Relaxed structures from a DFT study of Mo(PhEt)2 adsorbed on Mo(110) precovered with 4.6 H per nm²

They can include metastable forms and reference structures, such as a clean host or a free molecule. Learned potentials proposed many of the starting structures, and made any amorphous part.

A slab (C16H28Mo101), relaxed in rev-vdW-DF2 with the first 50 atoms held:
145
Lattice="13.6343 0 0 -4.5448 12.8545 0 0 0 27.5" pbc="T T F"
Mo 0 0 6
Mo 2.727 0 6
Mo 5.454 0 6
Mo 8.181 0 6
Mo 10.907 0 6
Mo -0.909 2.571 6
Mo 1.818 2.571 6
Mo 4.545 2.571 6
Mo 7.272 2.571 6
Mo 9.998 2.571 6
Mo -1.818 5.142 6
Mo 0.909 5.142 6
Mo 3.636 5.142 6
Mo 6.363 5.142 6
Mo 9.089 5.142 6
Mo -2.727 7.713 6
Mo 0 7.713 6
Mo 2.727 7.713 6
Mo 5.454 7.713 6
Mo 8.181 7.713 6
Mo -3.636 10.284 6
Mo -0.909 10.284 6
Mo 1.818 10.284 6
Mo 4.545 10.284 6
Mo 7.272 10.284 6
Mo 0.909 1.286 8.226
Mo 3.636 1.286 8.226
Mo 6.363 1.286 8.226
Mo 9.089 1.286 8.226
Mo 11.816 1.286 8.226
Mo 0 3.856 8.226
Mo 2.727 3.856 8.226
Mo 5.454 3.856 8.226
Mo 8.181 3.856 8.226
Mo 10.907 3.856 8.226
Mo -0.909 6.427 8.226
Mo 1.818 6.427 8.226
Mo 4.545 6.427 8.226
Mo 7.272 6.427 8.226
Mo 9.999 6.427 8.226
Mo -1.818 8.998 8.226
Mo 0.909 8.998 8.226
Mo 3.636 8.998 8.226
Mo 6.363 8.998 8.226
Mo 9.089 8.998 8.226
Mo -2.727 11.569 8.226
Mo 0 11.569 8.226
Mo 2.727 11.569 8.226
Mo 5.454 11.569 8.226
Mo 8.181 11.569 8.226
Mo 1.819 2.57 10.442
Mo 7.28 2.582 10.445
Mo -1.811 5.137 10.44
Mo 3.64 5.134 10.448
Mo 6.356 5.14 10.448
Mo 5.464 7.704 10.45
Mo -3.636 10.291 10.449
Mo -0.916 10.273 10.446
Mo -4.537 12.853 10.45
Mo 8.166 0.005 10.465
Mo -0.91 2.573 10.461
Mo 4.559 2.563 10.456
Mo 9.999 2.565 10.454
Mo 0.906 5.141 10.461
Mo 9.093 5.139 10.463
Mo -2.723 7.712 10.463
Mo 0.006 7.714 10.454
Mo 2.734 7.714 10.453
Mo 8.184 7.71 10.454
Mo 1.808 10.295 10.464
Mo 4.532 10.292 10.464
Mo 7.284 10.277 10.451
Mo -1.806 12.843 10.456
Mo 0.918 12.85 10.46
Mo 6.362 12.848 10.457
Mo 0.935 1.27 12.646
Mo 3.592 1.314 12.574
Mo 9.142 1.283 12.599
Mo 11.821 1.287 12.602
Mo 2.749 3.836 12.645
Mo 10.924 3.847 12.625
Mo -0.029 3.876 12.618
Mo 5.483 3.865 12.563
Mo 8.186 3.869 12.601
Mo -0.897 6.413 12.626
Mo 1.818 6.42 12.599
Mo 4.577 6.408 12.647
Mo 7.297 6.417 12.617
Mo 10.032 6.406 12.614
Mo 0.927 8.945 12.597
Mo -1.823 8.993 12.604
Mo 3.609 8.994 12.59
Mo 6.374 8.99 12.628
Mo 9.107 8.977 12.617
Mo -2.724 11.536 12.563
Mo 8.207 11.543 12.649
Mo 5.447 11.583 12.598
Mo 6.37 1.264 12.667
Mo 2.774 11.526 12.714
Mo 0.037 11.577 12.67
H 13.107 0.374 13.739
H 1.267 2.96 13.737
H 9.454 2.953 13.739
H 3.109 5.515 13.739
H 8.741 7.317 13.735
H -0.538 8.101 13.743
H 4.922 8.088 13.712
H 6.739 10.659 13.725
C 4.793 0.474 14.496
H 3.876 1.087 14.72
C 6.059 1.155 14.905
C 0.124 11.895 14.906
C 7.255 0.348 15.064
H 6.085 2.232 15.099
H 4.677 11.026 15.05
C 1.34 11.111 15.063
H -0.858 11.44 15.088
C 2.639 11.754 15.209
H 8.199 0.842 15.315
H 1.246 10.05 15.304
H 3.269 8.961 15.448
C 3.854 11.04 15.796
H 2.159 0.494 16.101
C 3.601 9.617 16.272
H 4.227 11.657 16.632
H 1.032 1.7 16.745
H 4.527 9.182 16.674
Mo 1.121 12.744 16.695
C 1.821 0.988 17.026
H 3.302 2.562 17.112
H 2.831 9.587 17.059
H 1.359 0.221 17.666
C 2.966 1.714 17.733
C 4.174 0.871 18.074
H 5.532 2.581 18.122
H -1.399 11.797 18.14
C 5.448 1.503 18.277
C -0.449 12.31 18.291
C 6.604 0.754 18.599
C 0.7 11.547 18.601
H 7.568 1.256 18.698
H 2.581 2.164 18.668
H 0.619 10.464 18.705
C 1.978 12.185 18.686
H 2.874 11.595 18.882

A slab (C16H28Mo101), relaxed in rev-vdW-DF2 with the first 50 atoms held:
145
Lattice="13.6343 0 0 -4.5448 12.8545 0 0 0 27.5" pbc="T T F"
Mo 0 0 6
Mo 2.727 0 6
Mo 5.454 0 6
Mo 8.181 0 6
Mo 10.907 0 6
Mo -0.909 2.571 6
Mo 1.818 2.571 6
Mo 4.545 2.571 6
Mo 7.272 2.571 6
Mo 9.998 2.571 6
Mo -1.818 5.142 6
Mo 0.909 5.142 6
Mo 3.636 5.142 6
Mo 6.363 5.142 6
Mo 9.089 5.142 6
Mo -2.727 7.713 6
Mo 0 7.713 6
Mo 2.727 7.713 6
Mo 5.454 7.713 6
Mo 8.181 7.713 6
Mo -3.636 10.284 6
Mo -0.909 10.284 6
Mo 1.818 10.284 6
Mo 4.545 10.284 6
Mo 7.272 10.284 6
Mo 0.909 1.286 8.226
Mo 3.636 1.286 8.226
Mo 6.363 1.286 8.226
Mo 9.089 1.286 8.226
Mo 11.816 1.286 8.226
Mo 0 3.856 8.226
Mo 2.727 3.856 8.226
Mo 5.454 3.856 8.226
Mo 8.181 3.856 8.226
Mo 10.907 3.856 8.226
Mo -0.909 6.427 8.226
Mo 1.818 6.427 8.226
Mo 4.545 6.427 8.226
Mo 7.272 6.427 8.226
Mo 9.999 6.427 8.226
Mo -1.818 8.998 8.226
Mo 0.909 8.998 8.226
Mo 3.636 8.998 8.226
Mo 6.363 8.998 8.226
Mo 9.089 8.998 8.226
Mo -2.727 11.569 8.226
Mo 0 11.569 8.226
Mo 2.727 11.569 8.226
Mo 5.454 11.569 8.226
Mo 8.181 11.569 8.226
Mo 1.819 2.57 10.442
Mo 7.283 2.569 10.438
Mo 3.644 5.136 10.448
Mo 11.814 5.143 10.447
Mo 0.009 7.717 10.45
Mo 5.462 7.713 10.449
Mo -0.903 10.274 10.439
Mo -4.536 12.848 10.449
Mo 5.457 -0.001 10.463
Mo 8.163 0.011 10.462
Mo 4.561 2.565 10.457
Mo 9.998 2.561 10.45
Mo 12.722 2.57 10.459
Mo 0.908 5.144 10.459
Mo 6.369 5.139 10.458
Mo 9.092 5.13 10.459
Mo -2.715 7.715 10.46
Mo 2.732 7.715 10.454
Mo 8.181 7.712 10.464
Mo -3.631 10.278 10.458
Mo 1.802 10.296 10.462
Mo 4.525 10.296 10.462
Mo 7.274 10.277 10.451
Mo -1.807 12.84 10.458
Mo 6.361 12.849 10.459
Mo 0.929 1.268 12.648
Mo 3.598 1.306 12.577
Mo 9.117 1.294 12.58
Mo 11.802 1.302 12.611
Mo 2.75 3.844 12.647
Mo 10.95 3.833 12.598
Mo -0.01 3.862 12.617
Mo 5.481 3.87 12.558
Mo 8.226 3.858 12.607
Mo -0.875 6.394 12.599
Mo 1.797 6.433 12.609
Mo 4.56 6.407 12.633
Mo 7.294 6.406 12.631
Mo -1.798 8.959 12.611
Mo 0.91 8.966 12.577
Mo 3.611 9 12.585
Mo 9.118 8.983 12.632
Mo -2.729 11.535 12.558
Mo 5.442 11.579 12.593
Mo 8.204 11.56 12.634
Mo 6.381 1.272 12.673
Mo 10.07 6.378 12.662
Mo 6.387 8.981 12.651
Mo 2.781 11.526 12.718
Mo 0.033 11.563 12.675
H 13.093 0.384 13.737
H 1.272 2.956 13.749
H 3.094 5.525 13.736
H 8.591 5.492 13.746
H 4.904 8.093 13.701
H 10.413 8.065 13.746
H 6.729 10.674 13.714
H 7.647 8.09 13.752
C 4.79 0.469 14.489
H 3.866 1.073 14.72
C 6.048 1.162 14.905
C 0.136 11.889 14.905
C 7.255 0.365 15.036
H 4.698 11.068 15.026
H 6.069 2.242 15.09
C 1.356 11.117 15.082
H -0.839 11.431 15.109
C 2.652 11.77 15.2
H 8.195 0.868 15.292
H 1.271 10.055 15.323
H 3.312 8.989 15.45
C 3.881 11.075 15.779
H 2.174 0.185 16.006
C 3.653 9.651 16.265
H 4.592 9.228 16.649
H 4.256 11.701 16.607
Mo 1.133 12.757 16.696
H 0.841 1.052 16.784
C 1.761 0.483 16.983
H 2.899 9.617 17.067
H 2.937 2.278 17.239
H -3.075 12.422 17.519
C 2.749 1.334 17.78
C 4.085 0.696 18.089
H 5.161 2.586 18.061
H -1.182 11.481 18.216
C 5.246 1.512 18.25
C -0.317 12.137 18.324
C 6.519 0.957 18.526
H 7.398 1.601 18.584
H 2.278 1.626 18.738
C 0.938 11.575 18.658
C 2.104 12.392 18.683
H 1.025 10.496 18.796
H 3.082 11.949 18.874

A slab (C16H28Mo101), relaxed in rev-vdW-DF2 with the first 50 atoms held:
145
Lattice="13.6343 0 0 -4.5448 12.8545 0 0 0 27.5" pbc="T T F"
Mo 0 0 6
Mo 2.727 0 6
Mo 5.454 0 6
Mo 8.181 0 6
Mo 10.907 0 6
Mo -0.909 2.571 6
Mo 1.818 2.571 6
Mo 4.545 2.571 6
Mo 7.272 2.571 6
Mo 9.998 2.571 6
Mo -1.818 5.142 6
Mo 0.909 5.142 6
Mo 3.636 5.142 6
Mo 6.363 5.142 6
Mo 9.089 5.142 6
Mo -2.727 7.713 6
Mo 0 7.713 6
Mo 2.727 7.713 6
Mo 5.454 7.713 6
Mo 8.181 7.713 6
Mo -3.636 10.284 6
Mo -0.909 10.284 6
Mo 1.818 10.284 6
Mo 4.545 10.284 6
Mo 7.272 10.284 6
Mo 0.909 1.286 8.226
Mo 3.636 1.286 8.226
Mo 6.363 1.286 8.226
Mo 9.089 1.286 8.226
Mo 11.816 1.286 8.226
Mo 0 3.856 8.226
Mo 2.727 3.856 8.226
Mo 5.454 3.856 8.226
Mo 8.181 3.856 8.226
Mo 10.907 3.856 8.226
Mo -0.909 6.427 8.226
Mo 1.818 6.427 8.226
Mo 4.545 6.427 8.226
Mo 7.272 6.427 8.226
Mo 9.999 6.427 8.226
Mo -1.818 8.998 8.226
Mo 0.909 8.998 8.226
Mo 3.636 8.998 8.226
Mo 6.363 8.998 8.226
Mo 9.089 8.998 8.226
Mo -2.727 11.569 8.226
Mo 0 11.569 8.226
Mo 2.727 11.569 8.226
Mo 5.454 11.569 8.226
Mo 8.181 11.569 8.226
Mo 1.806 2.574 10.439
Mo 7.288 2.578 10.44
Mo 3.64 5.139 10.449
Mo 11.805 5.151 10.445
Mo 2.734 7.707 10.448
Mo 5.452 7.72 10.45
Mo 8.169 7.719 10.45
Mo -0.91 10.271 10.445
Mo -4.539 12.85 10.446
Mo 5.46 -0.001 10.453
Mo 8.167 0.007 10.463
Mo 4.559 2.567 10.463
Mo 10.004 2.561 10.457
Mo 12.723 2.572 10.458
Mo 0.907 5.141 10.457
Mo 6.366 5.132 10.451
Mo 9.091 5.144 10.457
Mo 0.01 7.714 10.456
Mo 10.904 7.716 10.462
Mo -3.631 10.288 10.453
Mo 1.805 10.295 10.465
Mo 4.526 10.295 10.454
Mo 7.265 10.28 10.454
Mo -1.808 12.848 10.46
Mo 6.372 12.849 10.454
Mo 0.926 1.279 12.625
Mo 3.611 1.295 12.562
Mo 9.102 1.322 12.6
Mo 11.834 1.281 12.618
Mo 0.028 3.844 12.602
Mo 10.921 3.847 12.646
Mo 5.448 3.893 12.614
Mo 8.182 3.892 12.59
Mo -0.912 6.423 12.65
Mo 1.795 6.428 12.614
Mo 7.282 6.439 12.633
Mo 10.02 6.418 12.61
Mo 4.49 6.452 12.601
Mo -1.846 9.002 12.6
Mo 0.868 8.974 12.598
Mo 3.639 8.975 12.582
Mo 6.352 8.996 12.613
Mo 9.074 8.996 12.648
Mo -2.783 11.576 12.595
Mo 5.476 11.552 12.587
Mo 8.148 11.59 12.59
Mo 6.385 1.276 12.654
Mo 2.734 3.855 12.658
Mo 2.789 11.521 12.696
Mo 0.046 11.568 12.666
H 6.927 4.764 13.749
H 10.559 2.182 13.763
H 1.274 2.966 13.769
H 4.164 4.75 13.765
H 11.288 5.514 13.754
H 0.54 7.32 13.774
H 7.625 8.1 13.769
H -3.103 9.906 13.755
C 4.808 0.47 14.508
H 3.882 1.063 14.739
C 6.068 1.175 14.886
C 0.182 11.885 14.906
C 7.292 0.394 14.973
C 1.42 11.127 15.031
H 4.8 11.194 15.003
H 6.076 2.253 15.075
H -0.783 11.412 15.116
C 2.715 11.795 15.132
H 8.226 0.909 15.23
H 3.504 9.03 15.28
H 1.355 10.065 15.278
C 3.956 11.127 15.726
C 3.782 9.675 16.138
H 2.226 0.37 16.156
H 4.724 9.277 16.54
H 4.275 11.727 16.596
Mo 1.211 12.755 16.677
H 1.075 1.55 16.806
H 2.999 9.562 16.905
C 1.889 0.864 17.081
H 3.315 2.488 17.125
H 1.461 0.092 17.737
C 3.022 1.634 17.76
C 4.267 0.839 18.081
H 5.558 2.598 18.074
C 5.519 1.519 18.247
H -1.231 11.725 18.188
C -0.297 12.276 18.309
C 6.713 0.82 18.54
H 7.659 1.358 18.607
C 0.888 11.564 18.608
H 2.64 2.078 18.699
H 0.852 10.479 18.726
C 2.141 12.249 18.652
H 3.063 11.694 18.833

A slab (C16H28Mo101), relaxed in rev-vdW-DF2 with the first 50 atoms held:
145
Lattice="13.6343 0 0 -4.5448 12.8545 0 0 0 27.5" pbc="T T F"
Mo 0 0 6
Mo 2.727 0 6
Mo 5.454 0 6
Mo 8.181 0 6
Mo 10.907 0 6
Mo -0.909 2.571 6
Mo 1.818 2.571 6
Mo 4.545 2.571 6
Mo 7.272 2.571 6
Mo 9.998 2.571 6
Mo -1.818 5.142 6
Mo 0.909 5.142 6
Mo 3.636 5.142 6
Mo 6.363 5.142 6
Mo 9.089 5.142 6
Mo -2.727 7.713 6
Mo 0 7.713 6
Mo 2.727 7.713 6
Mo 5.454 7.713 6
Mo 8.181 7.713 6
Mo -3.636 10.284 6
Mo -0.909 10.284 6
Mo 1.818 10.284 6
Mo 4.545 10.284 6
Mo 7.272 10.284 6
Mo 0.909 1.286 8.226
Mo 3.636 1.286 8.226
Mo 6.363 1.286 8.226
Mo 9.089 1.286 8.226
Mo 11.816 1.286 8.226
Mo 0 3.856 8.226
Mo 2.727 3.856 8.226
Mo 5.454 3.856 8.226
Mo 8.181 3.856 8.226
Mo 10.907 3.856 8.226
Mo -0.909 6.427 8.226
Mo 1.818 6.427 8.226
Mo 4.545 6.427 8.226
Mo 7.272 6.427 8.226
Mo 9.999 6.427 8.226
Mo -1.818 8.998 8.226
Mo 0.909 8.998 8.226
Mo 3.636 8.998 8.226
Mo 6.363 8.998 8.226
Mo 9.089 8.998 8.226
Mo -2.727 11.569 8.226
Mo 0 11.569 8.226
Mo 2.727 11.569 8.226
Mo 5.454 11.569 8.226
Mo 8.181 11.569 8.226
Mo 1.819 2.57 10.442
Mo 7.28 2.581 10.445
Mo -1.811 5.137 10.44
Mo 3.64 5.134 10.449
Mo 6.356 5.14 10.449
Mo 5.464 7.704 10.45
Mo -3.636 10.291 10.449
Mo -0.916 10.273 10.446
Mo -4.537 12.853 10.45
Mo 8.166 0.005 10.465
Mo -0.91 2.573 10.461
Mo 4.559 2.563 10.456
Mo 9.999 2.565 10.454
Mo 0.906 5.141 10.461
Mo 9.092 5.139 10.463
Mo -2.723 7.711 10.463
Mo 0.005 7.714 10.454
Mo 2.733 7.714 10.453
Mo 8.184 7.71 10.454
Mo 1.808 10.295 10.464
Mo 4.532 10.292 10.464
Mo 7.283 10.277 10.451
Mo -1.806 12.843 10.456
Mo 0.917 12.85 10.459
Mo 6.362 12.848 10.457
Mo 0.935 1.271 12.646
Mo 3.592 1.315 12.574
Mo 9.142 1.283 12.6
Mo 11.82 1.287 12.602
Mo 2.749 3.836 12.645
Mo 10.923 3.847 12.625
Mo -0.029 3.876 12.618
Mo 5.483 3.865 12.563
Mo 8.186 3.868 12.601
Mo -0.897 6.413 12.626
Mo 1.818 6.42 12.599
Mo 4.577 6.408 12.647
Mo 7.297 6.417 12.617
Mo 10.031 6.405 12.614
Mo 0.926 8.944 12.598
Mo -1.823 8.992 12.604
Mo 3.609 8.994 12.589
Mo 6.374 8.99 12.628
Mo 9.107 8.977 12.617
Mo -2.724 11.536 12.562
Mo 8.207 11.543 12.649
Mo 5.447 11.584 12.598
Mo 6.37 1.263 12.667
Mo 2.774 11.525 12.715
Mo 0.037 11.576 12.669
H 13.107 0.374 13.739
H 1.266 2.96 13.737
H 9.454 2.953 13.739
H 3.108 5.515 13.739
H 8.741 7.317 13.735
H -0.538 8.101 13.743
H 4.921 8.088 13.712
H 6.738 10.66 13.725
C 4.791 0.473 14.495
H 3.875 1.089 14.718
C 6.059 1.15 14.906
C 0.117 11.895 14.905
C 7.252 0.34 15.069
H 6.087 2.228 15.099
H 4.667 11.01 15.056
C 1.331 11.108 15.063
H -0.865 11.441 15.084
C 2.632 11.747 15.212
H 8.198 0.831 15.319
H 1.234 10.047 15.304
H 3.25 8.951 15.451
C 3.843 11.027 15.8
H 2.149 0.52 16.105
C 3.582 9.605 16.276
H 4.216 11.642 16.637
H 1.05 1.765 16.723
H 4.505 9.166 16.681
Mo 1.113 12.742 16.695
C 1.821 1.039 17.02
H 3.333 2.585 17.083
H 2.81 9.578 17.061
H 1.339 0.296 17.672
C 2.98 1.752 17.716
C 4.173 0.89 18.066
H 5.556 2.581 18.119
H -1.428 11.831 18.127
C 5.456 1.504 18.274
C -0.471 12.332 18.283
C 6.598 0.739 18.604
H 2.606 2.223 18.645
C 0.665 11.552 18.596
H 7.568 1.227 18.708
H 0.568 10.47 18.701
C 1.951 12.171 18.692
H 2.838 11.569 18.893

A slab (C16H28Mo101, net moment 0.4 μB), relaxed in rev-vdW-DF2 with the first 50 atoms held:
145
Lattice="13.6343 0 0 -4.5448 12.8545 0 0 0 27.5" pbc="T T F"
Mo 0 0 6
Mo 2.727 0 6
Mo 5.454 0 6
Mo 8.181 0 6
Mo 10.907 0 6
Mo -0.909 2.571 6
Mo 1.818 2.571 6
Mo 4.545 2.571 6
Mo 7.272 2.571 6
Mo 9.998 2.571 6
Mo -1.818 5.142 6
Mo 0.909 5.142 6
Mo 3.636 5.142 6
Mo 6.363 5.142 6
Mo 9.089 5.142 6
Mo -2.727 7.713 6
Mo 0 7.713 6
Mo 2.727 7.713 6
Mo 5.454 7.713 6
Mo 8.181 7.713 6
Mo -3.636 10.284 6
Mo -0.909 10.284 6
Mo 1.818 10.284 6
Mo 4.545 10.284 6
Mo 7.272 10.284 6
Mo 0.909 1.286 8.226
Mo 3.636 1.286 8.226
Mo 6.363 1.286 8.226
Mo 9.089 1.286 8.226
Mo 11.816 1.286 8.226
Mo 0 3.856 8.226
Mo 2.727 3.856 8.226
Mo 5.454 3.856 8.226
Mo 8.181 3.856 8.226
Mo 10.907 3.856 8.226
Mo -0.909 6.427 8.226
Mo 1.818 6.427 8.226
Mo 4.545 6.427 8.226
Mo 7.272 6.427 8.226
Mo 9.999 6.427 8.226
Mo -1.818 8.998 8.226
Mo 0.909 8.998 8.226
Mo 3.636 8.998 8.226
Mo 6.363 8.998 8.226
Mo 9.089 8.998 8.226
Mo -2.727 11.569 8.226
Mo 0 11.569 8.226
Mo 2.727 11.569 8.226
Mo 5.454 11.569 8.226
Mo 8.181 11.569 8.226
Mo 5.454 0.003 10.45
Mo 7.277 2.575 10.449
Mo 9.088 5.14 10.449
Mo 8.182 7.713 10.444
Mo 10.901 7.712 10.444
Mo -0.909 10.282 10.442
Mo 0 0 10.455
Mo 2.734 0.004 10.458
Mo 8.182 0.004 10.461
Mo -0.901 2.564 10.454
Mo 1.817 2.57 10.451
Mo 4.534 2.569 10.457
Mo 10.001 2.568 10.459
Mo -1.818 5.139 10.46
Mo 0.918 5.136 10.457
Mo 3.636 5.137 10.452
Mo 6.361 5.141 10.46
Mo 0.001 7.713 10.458
Mo 2.738 7.705 10.455
Mo 5.46 7.713 10.453
Mo -3.633 10.286 10.46
Mo 1.816 10.282 10.462
Mo 4.552 10.278 10.453
Mo 7.272 10.286 10.456
Mo 6.37 12.85 10.454
Mo 0.93 1.267 12.584
Mo 3.63 1.29 12.606
Mo 6.381 1.265 12.615
Mo 9.058 1.297 12.609
Mo 11.841 1.266 12.643
Mo 0.029 3.836 12.639
Mo 2.762 3.843 12.598
Mo 8.192 3.838 12.601
Mo 5.448 3.863 12.625
Mo 10.881 3.88 12.599
Mo -0.927 6.442 12.596
Mo 1.844 6.414 12.644
Mo 4.55 6.429 12.585
Mo 7.29 6.428 12.623
Mo 10.008 6.428 12.593
Mo -1.786 8.991 12.576
Mo 0.89 9.021 12.61
Mo 3.655 8.98 12.647
Mo 6.386 8.974 12.586
Mo 9.111 8.972 12.623
Mo 5.487 11.548 12.644
Mo -2.704 11.552 12.627
Mo 0.017 11.56 12.624
Mo 2.726 11.568 12.597
Mo 8.186 11.559 12.606
H 4.912 0.374 13.734
H 10.368 0.378 13.726
H 12.182 2.961 13.721
H 6.903 4.761 13.733
H 0.375 5.523 13.723
H 2.184 8.094 13.734
H 9.475 10.633 13.722
H 4.013 10.656 13.731
H -1.541 6.686 15.334
H -1.856 9.148 15.389
H 8.645 6.17 15.499
H 8.263 8.616 15.534
H -2.142 11.355 15.532
H 8.927 3.95 15.566
H 10.541 4.303 16.214
C -1.529 7.204 16.302
C -1.716 8.611 16.336
H -3.668 11.031 16.386
C 9.572 3.834 16.451
C 8.588 6.678 16.468
C 8.377 8.083 16.485
C -2.666 11.471 16.497
H 9.737 2.756 16.585
H -2.778 12.551 16.666
H -1.247 5.387 17.478
C -1.372 6.47 17.507
Mo 10.307 7.64 17.621
C -1.755 9.319 17.573
C -1.89 10.822 17.641
C 8.942 4.445 17.701
C 8.764 5.945 17.68
C 8.333 8.788 17.718
H 8.189 9.869 17.727
H -0.869 11.249 17.671
H 7.946 3.991 17.858
H 9.538 4.183 18.591
H -2.355 11.083 18.606
C -1.407 7.158 18.751
C -1.601 8.567 18.779
C 8.711 6.668 18.913
C 8.496 8.073 18.937
H -1.313 6.604 19.686
H -1.651 9.085 19.739
H 8.861 6.13 19.851
H 8.483 8.605 19.889
